Relaxed point defects in BaKCdTeP (Cmc21)

Each is one defect in a periodic cell, named by the atoms that it adds and removes. Nearby atoms may have rearranged, and its site needn't be the most stable one. Unless it was free, the lattice is the bulk crystal's, which may come from another functional.

One interstitial H atom (Ba8Cd8HK8P8Te8, net moment 1 μB), relaxed in r2SCAN+rVV10 with the lattice free:
41
Lattice="-4.6888 0.0194 -7.7799 0 -0.0388 15.5597 0 18.6976 -0.0458" pbc="T T T"
Cd -4.662 7.794 -6.636
Te -4.608 15.522 -5.869
P -4.664 10.216 -5.336
Ba -2.341 8.603 -3.739
Ba -4.572 18.083 -3.734
Cd -2.342 1.841 -2.953
Cd -4.642 10.847 -2.737
Te -2.341 12.501 -1.981
K -2.342 5.725 -1.539
P -2.341 17.217 -1.311
H -2.341 15.78 -1.173
Ba -4.584 0.596 0.065
Ba -0.099 0.596 0.065
Ba -2.342 9.967 0.171
Cd -2.341 17.031 1.369
Te -2.342 6.172 1.817
K -4.656 3.591 2.271
K -0.027 3.591 2.271
K -2.341 12.955 2.256
P -2.341 0.814 2.446
Ba -2.341 8.657 4.039
Cd -2.341 1.512 5.029
Te -2.341 12.411 5.621
Te -4.615 3.207 5.698
Te -0.068 3.207 5.698
K -2.342 5.778 6.218
P -4.682 8.411 6.33
P -0.001 8.411 6.33
K -4.514 14.971 6.256
K -0.169 14.971 6.256
P -2.341 17.772 6.25
Ba -2.342 10.013 7.927
Cd -0.021 7.755 8.924
Cd -2.341 17.162 8.854
Te -2.342 6.102 9.594
Te -0.075 15.483 9.69
P -2.342 0.926 10.058
P -0.019 10.177 10.223
K -2.341 12.87 10.231
Ba -0.111 18.045 11.826
Cd -0.04 10.809 12.823
